Relaxed point defects in GaCdNO (Pna21)

Each is one defect in a periodic cell, named by the atoms that it adds and removes. Nearby atoms may have rearranged, and its site needn't be the most stable one. Unless it was free, the lattice is the bulk crystal's, which may come from another functional.

Cd in place of one N atom (Cd17Ga16N15O16, charge +3), loosely relaxed in r2SCAN+rVV10:
64
Lattice="-5.8299 -6.8715 5.3505 5.8299 -6.8715 5.3505 -5.8299 6.8715 5.3505" pbc="T T T"
N 0.643 -2.344 2.13
N -2.278 -1 2.17
Ga -0.462 -0.904 2.614
O -3.111 -2.728 4.486
O -0.24 -0.655 4.518
N 2.217 -5.91 4.841
N -0.619 -4.469 4.843
N -3.611 -5.786 4.937
N -3.6 1.063 4.887
Ga -5.517 -5.888 5.247
Ga -2.415 -4.3 5.237
Ga 3.272 -4.471 5.309
Cd -5.117 -2.7 5.319
Cd -2.424 -0.75 5.33
Ga -2.504 2.516 5.35
Cd -5.372 4.272 5.303
Ga 0.421 -5.944 5.358
Cd 0.45 -2.628 5.409
Ga -5.405 0.919 5.378
O -5.686 -6.15 7.167
O -2.599 -3.981 7.152
O 3.175 -4.042 7.2
O -2.622 2.859 7.225
O 0.262 -6.18 7.251
Cd -3.517 -5.95 7.303
O -5.565 0.695 7.266
N -5.192 -2.359 7.522
N -2.265 -0.976 7.529
N 0.614 -9.23 7.589
N 0.632 -2.382 7.604
N -8.082 -1.031 7.708
N -2.341 -7.759 7.796
Ga -3.399 -9.348 8.012
Ga 2.451 -9.311 7.97
Ga -0.438 -7.745 8.044
Cd 2.425 -6.044 8.037
Cd -6.348 -4.176 8.031
Cd -0.503 -4.222 8.02
Ga -3.357 -2.44 7.967
Ga -0.453 -0.9 7.99
Cd -3.394 0.856 7.99
Cd -6.276 2.694 8.021
Ga -6.215 -0.873 8.098
Cd -2.989 -6.609 9.785
O -3.29 -9.722 9.891
O -0.284 -7.537 9.948
O -3.268 -2.794 9.871
O -0.324 -0.618 9.873
O -9.038 -2.756 9.959
O -6.148 -0.667 9.984
N -0.719 -11.232 10.222
N -0.687 -4.493 10.223
N -6.497 -4.447 10.223
Ga -5.515 -5.945 10.71
Cd -8.259 -0.824 10.664
Cd -2.454 -0.811 10.681
Ga -2.413 -4.169 10.76
Cd -5.373 -2.629 10.751
Cd -1.844 -8.637 11.092
O -5.506 -6.178 12.581
O -2.688 -4.079 12.595
Ga -3.404 -9.386 13.436
Cd -3.384 -6.07 13.393
Cd -6.343 -4.196 13.37

Cd in place of one N atom (Cd17Ga16N15O16, charge +5), loosely relaxed in r2SCAN+rVV10:
64
Lattice="-5.8299 -6.8715 5.3505 5.8299 -6.8715 5.3505 -5.8299 6.8715 5.3505" pbc="T T T"
N 0.653 -2.357 2.024
N -2.21 -0.917 2.376
Ga -0.334 -0.87 2.606
O -2.959 -2.784 4.431
O 0.417 -0.505 4.462
N 2.175 -6.015 4.784
N -3.62 -5.79 4.932
N -0.598 -4.485 4.879
N -3.628 1.165 4.883
Cd -2.557 -0.734 5.211
Cd -5.36 4.241 5.182
Ga 0.376 -6.031 5.302
Ga -5.492 -5.891 5.302
Ga 3.165 -4.548 5.274
Ga -2.391 -4.383 5.281
Ga -2.576 2.652 5.319
Cd -4.825 -2.844 5.397
Ga -5.433 0.884 5.365
Cd 0.388 -2.634 5.455
O 0.242 -6.226 7.204
O -5.562 -6.115 7.203
O -2.69 -3.97 7.165
O 3.127 -4.006 7.157
O -5.597 0.761 7.248
O -2.587 2.893 7.209
N -2.285 -0.953 7.393
N 0.657 -9.211 7.513
N -5.259 -2.321 7.539
N 0.57 -2.345 7.647
Cd -3.425 -5.925 7.695
Ga 2.486 -9.293 7.95
Cd -0.512 -4.242 7.9
Cd -3.41 0.87 7.93
Ga -3.423 -9.38 8.032
N -2.334 -7.777 7.958
Cd 2.362 -5.962 8.036
Cd -6.38 -4.197 8.004
Ga -3.391 -2.377 7.975
Ga -0.521 -0.87 8.035
Ga -6.343 -0.796 7.978
Ga -0.398 -7.758 8.109
Cd -6.278 2.742 8.066
O -9.007 -2.625 9.841
O -3.357 -9.749 9.908
O -3.265 -2.73 9.868
O -6.342 -0.658 9.872
O -0.387 -0.592 9.91
O -0.065 -7.656 9.973
N -0.733 -4.602 10.071
N -6.572 -4.388 10.179
N -0.761 -11.239 10.275
Cd -3.123 -7.235 10.294
Ga -2.299 -4.016 10.738
Cd -5.412 -2.557 10.684
Ga -5.936 -5.936 10.841
Cd -2.438 -0.779 10.843
Cd -8.352 -0.782 10.873
Cd -1.454 -9.107 11.023
O -2.669 -4.056 12.528
N -2.365 -7.792 12.579
O -5.538 -6.153 12.615
Ga -3.424 -9.281 13.307
Cd -6.318 -4.118 13.433
Cd -3.388 -6.022 13.455

Cd in place of one N atom (Cd17Ga16N15O16, charge -1), loosely relaxed in r2SCAN+rVV10:
64
Lattice="-5.8299 -6.8715 5.3505 5.8299 -6.8715 5.3505 -5.8299 6.8715 5.3505" pbc="T T T"
N 0.687 -2.36 2.237
N -2.244 -1.009 2.168
Ga -0.447 -0.93 2.69
O -3.302 -2.802 4.467
O -0.58 -0.892 4.61
N -0.673 -4.495 4.778
N -3.615 0.988 4.846
N 2.21 -5.725 4.864
N -3.552 -5.84 4.967
Ga -2.465 -4.282 5.224
Ga 0.407 -5.94 5.302
Ga 3.338 -4.302 5.311
Cd -5.45 -2.559 5.316
Ga -5.434 0.924 5.312
Ga -2.455 2.397 5.332
Ga -5.407 -5.914 5.371
Cd 0.502 -2.722 5.37
Cd -2.651 -0.887 5.422
Cd -5.15 4.308 5.392
O -2.5 -3.932 7.109
O 0.25 -6.203 7.201
O 3.176 -4.076 7.203
O -5.535 0.661 7.199
O -2.636 2.766 7.208
O -5.476 -6.206 7.319
Cd -3.078 -6.121 7.327
N -2.177 -8.034 7.388
N -5.18 -2.415 7.52
N 0.66 -9.254 7.558
N 0.654 -2.384 7.581
N -8.089 -0.996 7.567
N -2.271 -0.999 7.605
Ga 2.485 -9.333 7.947
Ga -6.246 -0.921 7.946
Ga -3.328 -9.38 8.012
Ga -0.429 -7.792 8.015
Cd 2.411 -6.066 8.009
Cd -6.421 -4.201 8.02
Ga -3.36 -2.474 8.023
Cd -3.41 0.827 8.039
Cd -6.254 2.652 7.96
Cd -0.448 -4.235 8.05
Ga -0.482 -0.994 8.147
Cd -4.175 -5.149 9.463
O -8.917 -2.887 9.827
O -6.032 -0.679 9.847
O -3.17 -9.586 9.899
O -0.506 -7.451 9.904
O -3.15 -2.524 9.956
O -0.264 -0.662 10.01
N -0.668 -11.337 10.262
N -6.408 -4.706 10.333
N -0.515 -4.346 10.274
Cd -8.164 -0.912 10.488
Cd -2.78 -7.445 10.711
Ga -2.285 -4.066 10.662
Cd -5.385 -2.663 10.727
Cd -2.423 -0.603 10.723
Ga -5.581 -6.42 10.979
O -2.627 -4.077 12.534
O -5.596 -6.233 12.839
Ga -3.349 -9.357 13.313
Cd -3.385 -6.033 13.43
Cd -6.341 -4.193 13.399

Cd in place of one N atom (Cd17Ga16N15O16, charge -3), loosely relaxed in r2SCAN+rVV10:
64
Lattice="-5.8299 -6.8715 5.3505 5.8299 -6.8715 5.3505 -5.8299 6.8715 5.3505" pbc="T T T"
N -2.278 -0.973 2.203
N 0.681 -2.29 2.294
Ga -0.467 -0.853 2.677
O -3.22 -2.749 4.562
O -0.586 -0.652 4.589
O -3.431 4.036 4.591
N -3.544 -5.807 4.805
N -0.575 -4.441 4.865
N -3.664 1.035 4.871
N 2.292 -5.846 4.956
Ga -5.403 -5.898 5.157
Ga -2.411 -4.326 5.197
Ga 3.392 -4.4 5.334
Cd 0.55 -2.518 5.281
Ga -5.475 0.927 5.332
Ga 0.476 -5.903 5.387
Cd -5.322 -2.659 5.35
Cd -2.634 -0.796 5.442
Ga -2.656 2.53 5.374
Cd -5.442 4.328 5.464
O -5.779 -6.212 7.005
O -2.514 -3.976 7.078
N -2.123 -8.048 7.242
O 3.27 -4.064 7.229
O -5.531 0.602 7.236
O 0.3 -6.169 7.27
Cd -3.405 -6.124 7.337
O -2.753 2.759 7.257
N 0.651 -2.42 7.5
N 0.705 -9.255 7.565
N -5.125 -2.448 7.554
N -2.279 -1.021 7.599
Ga -3.306 -9.286 7.997
Ga 2.503 -9.301 8.046
Ga -0.422 -7.788 7.97
Cd 2.451 -6.023 8.042
Ga -3.302 -2.546 8.016
N -8.018 -1.125 8.003
Ga -0.446 -0.966 7.969
Cd -6.123 2.637 8.042
Cd -6.197 -4.312 8.083
Cd -0.533 -4.223 8.094
Ga -6.148 -0.974 8.098
Cd -3.394 0.8 8.11
O -3.184 -9.785 9.831
O -0.266 -0.642 9.829
O -0.229 -7.559 9.869
Cd -3.492 -6.192 9.888
O -3.141 -2.675 9.922
O -5.897 -0.657 9.949
N -0.653 -11.295 10.128
N -6.672 -4.367 10.267
N -0.655 -4.401 10.31
Cd -8.17 -0.873 10.409
Ga -5.749 -5.925 10.732
Cd -5.287 -2.688 10.73
Cd -2.373 -0.767 10.723
Ga -2.459 -4.216 10.873
Cd -2.221 -8.081 11.052
O -5.684 -6.174 12.625
O -2.431 -3.957 12.783
Cd -3.372 -6.06 13.102
Cd -6.396 -4.136 13.298
Ga -3.399 -9.447 13.42

Cd in place of one N atom (Cd17Ga16N15O16, charge +4, atomic moments summing to 0.7 μB), loosely relaxed in r2SCAN+rVV10:
64
Lattice="-5.8299 -6.8715 5.3505 5.8299 -6.8715 5.3505 -5.8299 6.8715 5.3505" pbc="T T T"
N 0.647 -2.36 2.075
N -2.242 -0.969 2.223
Ga -0.404 -0.888 2.595
O -2.987 -2.789 4.447
O -0.121 -0.624 4.514
N 2.188 -5.972 4.765
N -3.626 -5.775 4.948
N -0.631 -4.494 4.889
N -3.571 1.122 4.895
Cd -5.364 4.29 5.236
Ga 0.392 -6.011 5.292
Ga 3.194 -4.525 5.298
Ga -2.42 -4.38 5.349
Cd -2.469 -0.771 5.257
Ga -5.393 0.918 5.336
Ga -2.559 2.646 5.306
Ga -5.469 -5.88 5.358
Cd -4.91 -2.783 5.359
Cd 0.406 -2.648 5.415
O 0.29 -6.225 7.193
O -2.683 -4.051 7.234
O 3.116 -4.033 7.172
O -5.599 0.746 7.217
O -2.59 2.862 7.2
O -5.512 -6.141 7.259
N 0.672 -9.271 7.529
N -5.226 -2.32 7.509
N -2.273 -0.988 7.456
N 0.603 -2.337 7.601
N -2.266 -7.853 7.741
Ga 2.507 -9.337 7.934
Cd -6.376 -4.168 7.93
Cd -0.473 -4.24 7.914
Cd -3.411 0.851 7.912
Ga -3.401 -9.368 8.005
Ga -0.375 -7.78 8.031
Cd -3.391 -5.998 7.995
Cd 2.406 -6.024 8.047
Ga -3.38 -2.424 7.976
Ga -0.487 -0.87 8.015
Ga -6.308 -0.824 7.967
Cd -6.281 2.72 8.069
O -3.356 -9.766 9.873
O -0.058 -7.599 9.899
O -3.266 -2.773 9.864
O -9.024 -2.633 9.851
O -6.295 -0.655 9.857
O -0.346 -0.564 9.894
N -0.657 -4.516 10.103
N -6.565 -4.335 10.122
N -0.745 -11.222 10.307
Ga -5.892 -5.882 10.75
Ga -2.354 -4.147 10.679
Cd -5.398 -2.555 10.692
Cd -2.454 -0.804 10.727
Cd -1.589 -8.879 10.806
Cd -3.261 -6.816 10.763
Cd -8.34 -0.746 10.846
O -5.511 -6.162 12.547
O -2.628 -4.089 12.517
N -2.341 -7.814 12.656
Ga -3.404 -9.312 13.322
Cd -6.332 -4.164 13.442
Cd -3.374 -5.983 13.54

Cd in place of one N atom (Cd17Ga16N15O16, charge -2, atomic moments summing to 0.6 μB), loosely relaxed in r2SCAN+rVV10:
64
Lattice="-5.8299 -6.8715 5.3505 5.8299 -6.8715 5.3505 -5.8299 6.8715 5.3505" pbc="T T T"
N -2.258 -0.968 2.198
N 0.679 -2.289 2.281
Ga -0.453 -0.844 2.684
O -3.189 -2.751 4.56
O -0.549 -0.61 4.588
N 2.28 -5.882 4.936
N -3.538 -5.81 4.855
N -0.581 -4.427 4.884
N -3.665 1.05 4.865
Ga -5.4 -5.906 5.208
Ga -2.408 -4.322 5.236
Ga 3.374 -4.441 5.327
Cd -5.28 -2.676 5.34
Cd 0.545 -2.503 5.277
Ga -5.477 0.938 5.326
Ga 0.467 -5.903 5.377
Cd -2.609 -0.775 5.421
Ga -2.642 2.536 5.358
Cd -5.435 4.307 5.452
O -5.652 -6.178 7.099
O -2.577 -4.027 7.134
O 3.235 -4.059 7.214
O -5.548 0.634 7.23
O -2.728 2.755 7.242
N -2.123 -8.056 7.263
O 0.284 -6.169 7.26
Cd -3.344 -6.174 7.355
N -5.149 -2.43 7.544
N 0.635 -2.398 7.493
N 0.71 -9.254 7.573
N -2.277 -1.019 7.585
N -8.047 -1.09 7.903
Ga -3.313 -9.316 7.994
Ga 2.515 -9.301 8.04
Ga -0.41 -7.787 7.978
Cd 2.434 -6.031 8.038
Ga -3.326 -2.522 8.007
Ga -0.45 -0.947 7.984
Cd -6.164 2.658 8.05
Cd -6.278 -4.259 8.066
Cd -0.523 -4.207 8.071
Ga -6.167 -0.943 8.073
Cd -3.406 0.803 8.086
O -3.202 -9.829 9.819
O -0.199 -7.565 9.87
Cd -3.453 -6.289 9.947
O -9.235 -2.816 9.921
O -3.182 -2.683 9.906
O -5.952 -0.643 9.929
O -0.265 -0.637 9.856
N -0.655 -11.31 10.167
N -6.652 -4.352 10.255
N -0.676 -4.406 10.279
Cd -8.178 -0.878 10.412
Cd -5.312 -2.651 10.737
Cd -2.382 -0.792 10.715
Ga -5.723 -5.888 10.754
Ga -2.482 -4.211 10.825
Cd -2.131 -8.211 10.998
O -5.643 -6.163 12.641
O -2.479 -3.986 12.74
Cd -3.379 -6.037 13.21
Cd -6.39 -4.134 13.331
Ga -3.42 -9.429 13.4

Cd in place of one Ga atom (Cd17Ga15N16O16, charge -1), loosely relaxed in r2SCAN+rVV10:
64
Lattice="-5.8299 -6.8715 5.3505 5.8299 -6.8715 5.3505 -5.8299 6.8715 5.3505" pbc="T T T"
N 0.647 -2.379 2.193
N -2.251 -1.035 2.231
Ga -0.43 -0.913 2.702
O -3.2 -2.803 4.543
O -0.333 -0.664 4.609
N -3.323 -5.898 4.794
N -3.592 1.048 4.837
N 2.255 -5.83 4.888
N -0.597 -4.443 4.857
Cd -5.407 -5.885 5.29
Ga 0.432 -5.941 5.317
Ga -2.417 -4.374 5.306
Ga 3.271 -4.295 5.307
Cd -2.489 -0.797 5.305
Ga -5.401 0.932 5.321
Ga -2.503 2.502 5.322
Cd -5.342 -2.618 5.366
Cd 0.444 -2.608 5.365
Cd -5.351 4.218 5.353
O 0.279 -6.221 7.213
O -2.594 -4.103 7.213
O 3.185 -4.095 7.223
O -5.52 0.658 7.22
O -2.692 2.77 7.21
N 0.692 -9.265 7.515
O -5.527 -6.172 7.505
N 0.673 -2.415 7.539
N -8.054 -1.062 7.512
N -2.276 -1.046 7.478
N -2.233 -7.933 7.577
N -5.155 -2.404 7.563
Ga -3.367 -9.376 8.002
Ga 2.499 -9.392 7.999
Ga -0.406 -7.819 8.002
Cd -3.366 -6.081 8.023
Cd 2.434 -6.07 7.991
Cd -6.336 -4.204 8.045
Cd -0.455 -4.24 8.031
Ga -3.328 -2.521 7.982
Ga -0.459 -0.968 7.969
Ga -6.245 -0.927 7.992
Cd -3.366 0.78 8.045
Cd -6.291 2.642 8.011
O -0.44 -0.877 9.831
O -3.317 -9.591 9.896
O -0.272 -7.517 9.887
O -9.032 -2.782 9.888
O -3.2 -2.79 9.878
O -6.069 -0.665 9.88
N -0.813 -11.083 10.097
N -0.669 -4.487 10.221
N -3.58 -5.844 10.25
N -6.501 -4.46 10.272
Cd -2.417 -7.682 10.669
Ga -5.411 -5.95 10.679
Ga -2.487 -4.369 10.668
Cd -5.325 -2.638 10.674
Cd -8.204 -0.853 10.724
Cd -2.451 -0.801 10.726
O -5.546 -6.232 12.585
O -2.598 -4.087 12.561
Ga -3.341 -9.37 13.345
Cd -3.373 -6.091 13.329
Cd -6.332 -4.217 13.299

Ga in place of one O atom (Cd16Ga17N16O15, charge +1), loosely relaxed in r2SCAN+rVV10:
64
Lattice="-5.8299 -6.8715 5.3505 5.8299 -6.8715 5.3505 -5.8299 6.8715 5.3505" pbc="T T T"
Ga -1.131 0.595 1.842
N 0.796 -2.672 2.153
N -2.001 -1.111 2.214
Ga -0.192 -1.349 2.907
O -3.179 -2.742 4.532
O -0.265 -0.789 4.688
N -3.53 -5.818 4.819
N 2.253 -5.841 4.88
N -0.662 -4.465 4.868
N -3.587 1.046 4.878
Ga -5.338 -5.881 5.136
Ga 0.419 -5.945 5.306
Ga 3.354 -4.357 5.335
Ga -2.475 -4.335 5.327
Cd -5.363 -2.617 5.303
Ga -5.422 0.944 5.32
Ga -2.487 2.512 5.322
Cd -5.347 4.238 5.299
Cd -2.461 -0.776 5.383
Cd 0.577 -2.767 5.507
O 0.254 -6.183 7.204
O -2.704 -4.14 7.212
O 3.092 -3.9 7.165
O -5.512 0.646 7.198
O -2.521 2.732 7.213
N 0.72 -9.18 7.55
N -5.175 -2.347 7.486
N -8.088 -0.966 7.516
N -2.275 -7.883 7.571
N -2.285 -1.032 7.586
N 0.605 -2.398 7.672
Cd -3.778 -6.167 7.89
Ga -3.23 -9.445 7.993
Ga 2.53 -9.352 7.997
Ga -0.454 -7.761 8.004
Cd 2.267 -5.875 8.048
Cd -0.597 -4.241 8.039
Ga -3.37 -2.525 7.961
Ga -6.272 -0.893 7.978
Ga -0.464 -0.909 7.998
Cd -3.399 0.832 8.019
Cd -6.358 2.517 8.01
Cd -6.412 -3.978 8.131
O -3.181 -9.663 9.885
O -0.287 -7.51 9.887
O -8.997 -2.753 9.911
O -3.256 -2.803 9.863
O -6.117 -0.665 9.881
O -0.297 -0.629 9.913
N -0.655 -11.324 10.138
N -3.601 -5.857 10.142
N -0.686 -4.462 10.236
N -6.48 -4.489 10.264
Cd -2.445 -7.664 10.638
Ga -2.519 -4.393 10.624
Cd -2.514 -0.863 10.564
Ga -5.389 -5.979 10.681
Cd -5.359 -2.615 10.729
Cd -8.248 -0.778 10.727
O -2.64 -4.048 12.523
O -5.532 -6.217 12.576
Cd -3.369 -6.025 13.312
Cd -6.231 -4.196 13.29
Ga -3.383 -9.257 13.374

Ga in place of one O atom (Cd16Ga17N16O15, charge +3), loosely relaxed in r2SCAN+rVV10:
64
Lattice="-5.8299 -6.8715 5.3505 5.8299 -6.8715 5.3505 -5.8299 6.8715 5.3505" pbc="T T T"
N -2.228 -0.962 2.233
N 0.681 -2.311 2.253
Ga -0.473 -0.978 2.812
O -3.212 -2.787 4.574
O -0.276 -0.635 4.67
N -0.711 -4.545 4.788
N -3.622 1.05 4.835
N 2.272 -5.856 4.922
N -3.786 -5.809 4.993
Ga 0.426 -5.959 5.313
Ga -2.486 -4.358 5.323
Cd 0.513 -2.749 5.264
Cd -5.371 -2.588 5.264
Cd -2.509 -0.763 5.319
Ga -5.426 0.925 5.343
Ga 3.385 -4.412 5.374
Ga -2.578 2.499 5.382
Cd -5.344 4.229 5.402
Ga -5.153 -5.39 6.426
O 0.282 -6.194 7.207
O -2.666 -4.187 7.225
O -5.529 0.62 7.237
O 3.306 -4.074 7.256
O -2.753 2.753 7.283
N 0.684 -2.53 7.438
N -2.248 -7.893 7.524
N -5.215 -2.486 7.496
N -2.328 -1.109 7.475
N 0.687 -9.203 7.644
N -8.081 -1.061 7.654
Ga -0.525 -1.198 7.852
Ga -3.328 -9.345 8.043
Ga -0.439 -7.732 8.017
Cd 2.403 -6.016 7.992
Ga -3.388 -2.578 7.97
Ga -6.232 -0.968 8.015
Cd -6.234 2.636 7.966
Ga 2.515 -9.322 8.052
Cd -0.496 -4.288 8.066
Cd -3.397 0.722 8.081
Cd -3.334 -6.145 8.268
Cd -6.38 -4.144 8.372
O -0.353 -0.826 9.744
O -3.103 -9.689 9.916
O -0.356 -7.509 9.919
O -9.054 -2.777 9.924
O -3.233 -2.78 9.877
O -6.121 -0.682 9.907
N -0.555 -11.523 10.349
N -0.674 -4.454 10.27
N -3.578 -5.848 10.434
N -6.51 -4.447 10.536
Ga -2.489 -4.316 10.701
Cd -8.292 -0.781 10.679
Cd -2.411 -0.825 10.719
Cd -2.441 -7.737 10.793
Ga -5.4 -5.945 10.839
Cd -5.287 -2.546 10.771
O -2.594 -4.002 12.598
O -5.548 -6.255 12.826
Cd -6.453 -4.019 13.133
Cd -3.079 -5.998 13.26
Ga -3.365 -9.411 13.373
Ga -5.456 -6.039 14.758

Ga in place of one O atom (Cd16Ga17N16O15, charge +5), loosely relaxed in r2SCAN+rVV10:
64
Lattice="-5.8299 -6.8715 5.3505 5.8299 -6.8715 5.3505 -5.8299 6.8715 5.3505" pbc="T T T"
N 0.645 -2.232 2.094
N -2.329 -0.957 2.146
Ga -0.628 -1.114 2.799
O -3.299 -2.722 4.557
O -0.334 -0.659 4.584
N 2.215 -5.802 4.784
N -0.691 -4.461 4.83
N -3.661 0.997 4.857
N -3.649 -5.876 4.958
Ga -2.49 -4.253 5.19
Ga 0.422 -5.919 5.296
Ga 3.27 -4.352 5.253
Cd -5.416 -2.564 5.314
Cd 0.475 -2.644 5.313
Ga -5.464 0.906 5.312
Ga -2.57 2.45 5.326
Cd -5.472 4.181 5.298
Cd -2.514 -0.776 5.407
Ga -3.41 -6.2 6.788
O 3.167 -4.064 7.147
O 0.256 -6.14 7.196
O -2.766 -4.366 7.194
O -5.586 0.661 7.194
O -2.711 2.861 7.197
N -2.355 -7.693 7.389
N 0.599 -9.252 7.511
N -5.194 -2.451 7.496
N 0.654 -2.352 7.474
N -2.323 -1.163 7.556
Ga -3.383 -9.279 7.94
Ga -0.407 -7.749 7.88
Cd -0.443 -4.14 7.942
N -8.075 -1.069 7.862
Ga 2.405 -9.284 8.031
Cd 2.4 -6.001 8.019
Cd -6.427 -4.15 8.037
Ga -3.399 -2.633 8.007
Ga -0.514 -0.974 7.96
Ga -6.174 -0.93 8.02
Cd -3.403 0.762 7.963
Cd -6.192 2.647 8.01
Cd -2.318 -6.069 9.057
O -3.213 -9.592 9.807
O -0.488 -7.492 9.815
O -9.184 -2.883 9.908
O -3.272 -2.822 9.913
O -6.001 -0.682 9.909
O -0.376 -0.708 9.869
Ga 0.283 -12.779 10.16
N -0.712 -11.275 10.23
N -6.563 -4.528 10.191
N -0.818 -4.54 10.158
Cd -8.137 -1.002 10.285
Cd -2.553 -0.786 10.634
Cd -5.392 -2.711 10.673
Ga -5.474 -5.957 10.761
N -3.583 -5.871 10.767
Ga -2.55 -4.22 10.923
Cd -2.48 -7.953 11.04
O -5.671 -6.169 12.709
O -2.575 -3.99 12.783
Cd -3.409 -6.056 13.178
Cd -6.445 -4.135 13.311
Ga -3.417 -9.449 13.384

Ga in place of one O atom (Cd16Ga17N16O15, charge -1), loosely relaxed in r2SCAN+rVV10:
64
Lattice="-5.8299 -6.8715 5.3505 5.8299 -6.8715 5.3505 -5.8299 6.8715 5.3505" pbc="T T T"
Ga -0.684 0.642 1.812
N 0.708 -2.605 2.225
N -2.014 -0.983 2.27
Ga -0.191 -1.221 3.062
O -3.197 -2.756 4.536
N -0.734 -4.538 4.838
N -3.6 1.061 4.777
N -3.659 -5.821 4.852
N 2.257 -5.843 4.941
O -0.289 -0.825 4.888
Ga 0.408 -5.959 5.316
Ga -2.545 -4.377 5.328
Ga 3.398 -4.335 5.261
Cd -5.4 -2.675 5.308
Cd -2.527 -0.758 5.336
Ga -5.403 0.941 5.309
Ga -2.532 2.508 5.325
Cd -5.36 4.296 5.36
Cd 0.532 -2.871 5.477
O 3.197 -3.951 7.131
O 0.265 -6.169 7.219
O -2.701 -4.176 7.231
O -5.473 0.624 7.198
O -2.69 2.717 7.205
N 0.777 -9.1 7.519
N -5.182 -2.378 7.509
N -2.287 -1.063 7.504
N -8.097 -0.984 7.521
N -2.272 -7.905 7.563
N 0.635 -2.482 7.615
Cd 2.424 -5.958 7.927
Ga -0.449 -0.981 7.887
Ga -3.294 -9.433 7.998
Ga 2.568 -9.296 8.001
Ga -0.445 -7.754 8.006
Cd -3.774 -6.192 7.95
Ga -3.358 -2.537 7.953
Ga -6.275 -0.906 7.963
Cd -6.36 2.516 7.987
Cd -0.582 -4.269 8.086
Cd -3.359 0.778 8.08
Cd -6.396 -4.003 8.286
O -0.317 -0.723 9.74
N -0.709 -11.216 9.84
O -3.247 -9.639 9.891
O -0.302 -7.511 9.899
O -9.012 -2.753 9.894
O -3.196 -2.779 9.855
O -6.151 -0.655 9.868
N -3.592 -5.838 10.194
N -0.67 -4.447 10.29
Ga 0.278 -12.748 10.415
N -6.473 -4.427 10.501
Cd -2.46 -7.668 10.653
Ga -5.387 -5.983 10.725
Ga -2.511 -4.378 10.651
Cd -5.277 -2.531 10.702
Cd -8.31 -0.752 10.718
Cd -2.401 -0.829 10.664
O -2.646 -4.02 12.538
O -5.485 -6.257 12.6
Cd -6.264 -4.131 13.061
Ga -3.366 -9.316 13.343
Cd -3.366 -6.019 13.368

Ga in place of one O atom (Cd16Ga17N16O15, charge -3), loosely relaxed in r2SCAN+rVV10:
64
Lattice="-5.8299 -6.8715 5.3505 5.8299 -6.8715 5.3505 -5.8299 6.8715 5.3505" pbc="T T T"
N 0.638 -2.606 2.285
N -2.217 -1.081 2.35
Ga -0.35 -1.089 2.798
N -3.602 -5.823 4.649
O -3.285 -2.822 4.607
O -0.33 -0.758 4.734
N -3.597 1.063 4.775
N 2.269 -5.878 4.943
N -0.706 -4.528 4.951
Ga -2.551 -4.42 5.332
Ga 3.383 -4.364 5.262
Cd -2.532 -0.798 5.276
Ga -5.394 0.945 5.291
Ga -2.551 2.514 5.326
Ga 0.436 -5.959 5.381
Cd -5.451 -2.766 5.422
Cd 0.486 -2.734 5.353
Cd -5.383 4.307 5.413
Ga -5.592 -5.96 7.247
O -2.605 -4.11 7.228
O 3.231 -4.028 7.153
O -5.5 0.694 7.188
O -2.779 2.719 7.201
O 0.322 -6.228 7.269
N -2.256 -1.05 7.446
N 0.716 -9.226 7.494
N 0.688 -2.455 7.518
N -5.112 -2.226 7.546
N -2.229 -7.954 7.558
N -8.051 -1.05 7.552
Cd 2.548 -6.025 7.939
Ga -0.437 -0.994 7.859
Ga -3.358 -9.417 8
Ga -0.396 -7.827 8.019
Cd -0.466 -4.251 8.021
Ga -3.312 -2.503 7.966
Ga -6.252 -0.835 8.007
Ga 2.471 -9.39 8.066
Cd -3.356 0.741 8.086
Cd -6.362 2.517 8.105
Cd -3.294 -6.092 8.242
Cd -6.325 -3.936 8.274
O -0.323 -0.725 9.713
N -0.755 -11.249 9.802
O -3.244 -9.653 9.896
O -0.269 -7.544 9.911
O -9.058 -2.756 9.9
O -3.147 -2.749 9.874
O -6.172 -0.617 9.913
N -0.65 -4.446 10.215
Ga 0.328 -12.749 10.329
N -3.527 -5.854 10.472
N -6.497 -4.394 10.526
Ga -5.419 -5.97 10.64
Cd -2.387 -7.757 10.705
Ga -2.454 -4.321 10.698
Cd -5.251 -2.513 10.666
Cd -8.362 -0.731 10.724
Cd -2.299 -0.8 10.827
O -5.537 -6.276 12.543
O -2.58 -4.023 12.575
Cd -6.349 -4.191 13.015
Cd -3.382 -6.056 13.173
Ga -3.342 -9.366 13.346

Ga in place of one O atom (Cd16Ga17N16O15, charge +2, atomic moments summing to 0.6 μB), loosely relaxed in r2SCAN+rVV10:
64
Lattice="-5.8299 -6.8715 5.3505 5.8299 -6.8715 5.3505 -5.8299 6.8715 5.3505" pbc="T T T"
Ga -1.243 0.949 1.748
N 0.672 -2.444 2.141
N -2.194 -0.866 2.178
Ga -0.429 -1.204 2.879
O -3.168 -2.726 4.513
O -0.309 -0.728 4.67
N -0.669 -4.477 4.786
N 2.237 -5.882 4.907
N -3.532 -5.827 4.896
N -3.618 1.031 4.923
Ga -5.352 -5.892 5.037
Ga 3.276 -4.353 5.231
Ga 0.385 -5.96 5.268
Ga -2.462 -4.314 5.3
Cd -5.381 -2.638 5.257
Ga -2.503 2.486 5.347
Cd -5.313 4.215 5.28
Cd 0.483 -2.743 5.447
Cd -2.49 -0.78 5.428
Ga -5.453 0.93 5.367
O 0.142 -6.212 7.159
O 3.313 -4.259 7.208
O -2.615 -4.082 7.191
O -5.521 0.662 7.248
O -2.629 2.764 7.241
N -5.078 -2.322 7.418
N -2.341 -7.884 7.545
N -8.05 -1.093 7.492
N 0.642 -9.201 7.637
N 0.73 -2.488 7.61
N -2.172 -1.011 7.604
Cd -3.552 -6.056 7.881
Cd -6.362 2.599 7.946
Ga -3.346 -9.396 7.996
Ga 2.475 -9.312 7.992
Ga -0.538 -7.771 8.023
Ga -3.282 -2.479 7.951
Ga -0.336 -0.974 7.974
Ga -6.238 -0.932 7.958
Cd -3.392 0.797 8.033
Cd 2.078 -6.055 8.132
Cd -0.542 -4.248 8.068
Cd -5.919 -4.023 8.357
O -3.248 -9.642 9.894
O -0.332 -7.503 9.903
O -8.982 -2.809 9.885
O -3.275 -2.788 9.857
O -6.125 -0.695 9.858
O -0.247 -0.667 9.884
N -0.714 -11.354 10.14
N -3.615 -5.83 10.105
N -0.698 -4.461 10.271
N -6.475 -4.495 10.379
Cd -2.441 -0.875 10.541
Ga -2.537 -4.367 10.634
Cd -2.483 -7.642 10.657
Ga -5.372 -5.995 10.732
Cd -8.247 -0.836 10.688
Cd -5.352 -2.563 10.817
O -2.688 -4.02 12.527
O -5.423 -6.246 12.621
Ga -3.255 -9.453 13.34
Cd -6.29 -4.248 13.254
Cd -3.258 -6.085 13.364
